Relaxed structures: P63/mmc Zr(0001) on P63/mcm Y5Si3(0001)

7 cells of Zr(0001) on 1 of Y5Si3(0001), with [1-540] along [11-20]; the film is strained by −1.5% and −1.5% in the plane and +1.0% along its normal. The learned potential PET-MAD placed the film on the substrate, for up to three pairs of terminations. DFT then relaxed up to 6 Å on each side of the interface, with the rest of the substrate held and the rest of the film rigid, and the same atoms of each slab alone.

The interface (Si12Y20Zr35), relaxed in r2SCAN+rVV10:
67
Lattice="8.4368 0 0 -4.2184 7.3065 0 0 0 38.4" pbc="T T F"
Y 4.214 2.443 7.39
Y -0.003 4.863 7.39
Si -0.821 7.302 8.847
Si 6.734 2.942 8.851
Si 2.519 4.362 8.854
Y 6.372 0 9.089
Y 1.031 1.79 9.095
Y -3.186 5.518 9.104
Y 4.217 2.433 10.529
Y 0.006 4.868 10.529
Si 5.135 0.001 12.09
Y -1.032 1.788 12.148
Si 1.654 2.859 12.091
Si -2.564 4.447 12.088
Y -2.151 7.306 12.149
Y 3.186 5.518 12.151
Y 4.218 2.435 13.713
Y 0 4.871 13.713
Y 1.039 1.817 15.193
Y -3.17 5.502 15.224
Y 2.138 7.297 15.192
Si -1.652 2.882 15.301
Si 2.553 4.444 15.294
Si -0.892 7.296 15.292
Y 4.214 2.418 16.858
Y 0.005 4.88 17.137
Y 2.048 0.017 18.181
Y 7.411 1.743 18.163
Y 3.215 5.524 18.17
Si 1.707 2.895 18.645
Si 5.85 4.369 18.613
Si 5.073 0.05 18.659
Zr 4.214 2.444 20.217
Zr -1.126 3.438 20.848
Zr 1.837 4.636 20.881
Zr -0.689 6.6 20.921
Zr 6.692 0.427 20.987
Zr 1.251 1.331 20.973
Zr 4.751 5.586 20.964
Zr 4.754 0.773 23.305
Zr 2.521 2.839 23.281
Zr 5.419 3.741 23.253
Zr 0.005 4.872 23.387
Zr -0.543 1.797 23.498
Zr 2.963 5.957 23.511
Zr -2.429 6.93 23.518
Zr 6.646 0.366 26.043
Zr 1.222 1.41 26.043
Zr 4.235 2.454 26.043
Zr -1.189 3.497 26.043
Zr 1.825 4.541 26.043
Zr 4.838 5.585 26.043
Zr -0.586 6.629 26.043
Zr 4.836 0.713 28.663
Zr -0.588 1.756 28.663
Zr 2.425 2.8 28.663
Zr 5.438 3.844 28.663
Zr 0.015 4.888 28.663
Zr 3.028 5.932 28.663
Zr -2.396 6.975 28.663
Zr 6.641 0.358 31.112
Zr 1.217 1.402 31.112
Zr 4.23 2.446 31.112
Zr -1.193 3.489 31.112
Zr 1.82 4.533 31.112
Zr 4.833 5.577 31.112
Zr -0.591 6.621 31.112

The strained slab of P63/mmc Zr(0001) alone (Zr35), relaxed in r2SCAN+rVV10:
35
Lattice="8.4368 0 0 -4.2184 7.3065 0 0 0 24" pbc="T T F"
Zr 6.62 0.354 6.906
Zr 1.196 1.397 6.907
Zr 4.209 2.441 6.907
Zr -1.214 3.486 6.907
Zr 1.798 4.529 6.907
Zr 4.812 5.573 6.907
Zr -0.612 6.616 6.906
Zr 4.827 0.733 9.349
Zr -0.597 1.777 9.349
Zr 2.416 2.82 9.349
Zr 5.429 3.864 9.349
Zr 0.006 4.908 9.349
Zr 3.019 5.952 9.35
Zr -2.404 6.996 9.349
Zr 6.63 0.355 12.002
Zr 1.206 1.398 12.002
Zr 4.219 2.442 12.002
Zr -1.205 3.486 12.002
Zr 1.809 4.53 12.002
Zr 4.822 5.574 12.002
Zr -0.602 6.617 12.002
Zr 4.82 0.701 14.622
Zr -0.604 1.745 14.622
Zr 2.409 2.789 14.622
Zr 5.423 3.833 14.622
Zr -0.001 4.876 14.622
Zr 3.012 5.92 14.622
Zr -2.412 6.964 14.622
Zr 6.625 0.347 17.071
Zr 1.201 1.39 17.071
Zr 4.214 2.434 17.071
Zr -1.209 3.478 17.071
Zr 1.804 4.522 17.071
Zr 4.817 5.565 17.071
Zr -0.607 6.609 17.071

The interface (Si12Y20Zr35), relaxed in r2SCAN+rVV10:
67
Lattice="8.4368 0 0 -4.2184 7.3065 0 0 0 38.4" pbc="T T F"
Y 4.219 2.435 7.147
Si 3.308 0.134 8.61
Si 6.665 2.792 8.608
Si 2.684 4.371 8.604
Y 2.105 7.242 8.748
Y 1.001 1.861 8.751
Y -3.102 5.506 8.75
Y 0.001 4.868 10.002
Y 4.218 2.435 10.249
Si 1.621 2.872 11.713
Si -2.537 4.468 11.71
Si 0.923 7.272 11.711
Y 2.071 0.002 11.764
Y 7.4 1.791 11.765
Y 3.185 5.513 11.766
Y 4.218 2.435 13.32
Y 0 4.871 13.32
Y 6.378 0.001 14.868
Y 1.037 1.796 14.87
Si -1.662 2.881 14.908
Si 2.562 4.443 14.925
Y 5.247 5.523 14.87
Si -0.892 7.303 14.922
Y 4.231 2.434 16.52
Y -0.016 4.879 16.512
Y 2.082 0.001 18.006
Y -1.029 1.806 18.005
Y 3.172 5.522 18.014
Si 5.059 0.081 18.348
Si 1.735 2.903 18.316
Si 5.861 4.36 18.305
Zr 4.214 2.482 19.625
Y -0.011 4.881 19.609
Zr 6.633 0.041 20.838
Zr 0.951 1.537 20.823
Zr 5.094 5.69 20.844
Zr 3.545 0.044 21.313
Zr 6.683 3.016 21.311
Zr 2.433 4.279 21.318
Zr -0.009 4.877 23.307
Zr 5.009 0.816 23.65
Zr 2.488 2.567 23.588
Zr 5.264 3.902 23.614
Zr -0.561 1.713 23.674
Zr 3.087 5.952 23.678
Zr -2.424 6.988 23.659
Zr 6.677 0.359 26.221
Zr 1.253 1.402 26.221
Zr 4.266 2.446 26.221
Zr -1.157 3.49 26.221
Zr 1.856 4.534 26.221
Zr 4.869 5.578 26.221
Zr -0.555 6.621 26.221
Zr 4.867 0.705 28.842
Zr -0.557 1.749 28.842
Zr 2.457 2.793 28.842
Zr 5.47 3.836 28.842
Zr 0.046 4.88 28.842
Zr 3.059 5.924 28.842
Zr -2.365 6.968 28.842
Zr 6.672 0.351 31.291
Zr 1.248 1.394 31.291
Zr 4.261 2.438 31.291
Zr -1.162 3.482 31.291
Zr 1.851 4.526 31.291
Zr 4.864 5.569 31.291
Zr -0.56 6.613 31.291

The interface (Si12Y20Zr35), relaxed in r2SCAN+rVV10:
67
Lattice="8.4368 0 0 -4.2184 7.3065 0 0 0 38.4" pbc="T T F"
Y 1.134 1.966 7.621
Y -3.084 5.344 7.618
Y 1.949 7.305 7.62
Si 3.157 -0.001 7.703
Si 6.857 2.733 7.704
Si 2.64 4.569 7.707
Y 4.22 2.434 8.949
Y -0.001 4.87 8.948
Si 5.141 0.001 10.632
Si 1.652 2.855 10.629
Si -2.567 4.451 10.631
Y 2.092 0 10.652
Y -1.044 1.811 10.654
Y 3.173 5.497 10.652
Y 4.218 2.435 12.219
Y 0 4.871 12.219
Y 6.393 0.011 13.771
Y 1.028 1.79 13.782
Si 2.564 4.43 13.807
Si -0.887 7.298 13.8
Si 6.766 2.891 13.879
Y -3.187 5.525 13.851
Y 4.141 2.384 15.424
Y 0.093 4.926 15.415
Si -2.533 4.441 16.82
Y 7.398 1.761 16.891
Y 2.062 0.02 17.033
Y 3.204 5.508 17.008
Si 1.646 2.894 17.215
Si 0.884 7.282 17.225
Y 4.366 2.571 18.488
Y -0.203 4.797 18.582
Zr 0.684 1.617 20.013
Zr 2.332 7.066 19.989
Zr -3.16 5.783 20.13
Zr 3.491 0.497 20.657
Zr 2.75 3.953 20.653
Zr 6.171 2.652 20.852
Zr -0.061 4.859 21.352
Zr 8.361 0.053 22.803
Zr 5.293 0.92 23.147
Zr 2.315 2.19 23.068
Zr 4.833 4.189 23.065
Zr 1.964 5.288 23.303
Zr -1.436 6.389 23.305
Zr -0.682 3.015 23.395
Zr 3.537 0.687 25.814
Zr 0.524 1.731 25.814
Zr 5.947 2.775 25.814
Zr 2.934 3.819 25.814
Zr -0.079 4.862 25.814
Zr -3.092 5.906 25.814
Zr 2.332 6.95 25.814
Zr 5.343 1.034 28.434
Zr 2.33 2.078 28.434
Zr -0.684 3.122 28.434
Zr 4.74 4.166 28.434
Zr 1.727 5.209 28.434
Zr -1.286 6.253 28.434
Zr 4.138 7.297 28.434
Zr 3.528 0.687 30.884
Zr 0.515 1.731 30.884
Zr 5.938 2.775 30.884
Zr 2.925 3.818 30.884
Zr -0.088 4.862 30.884
Zr -3.101 5.906 30.884
Zr 2.322 6.95 30.884
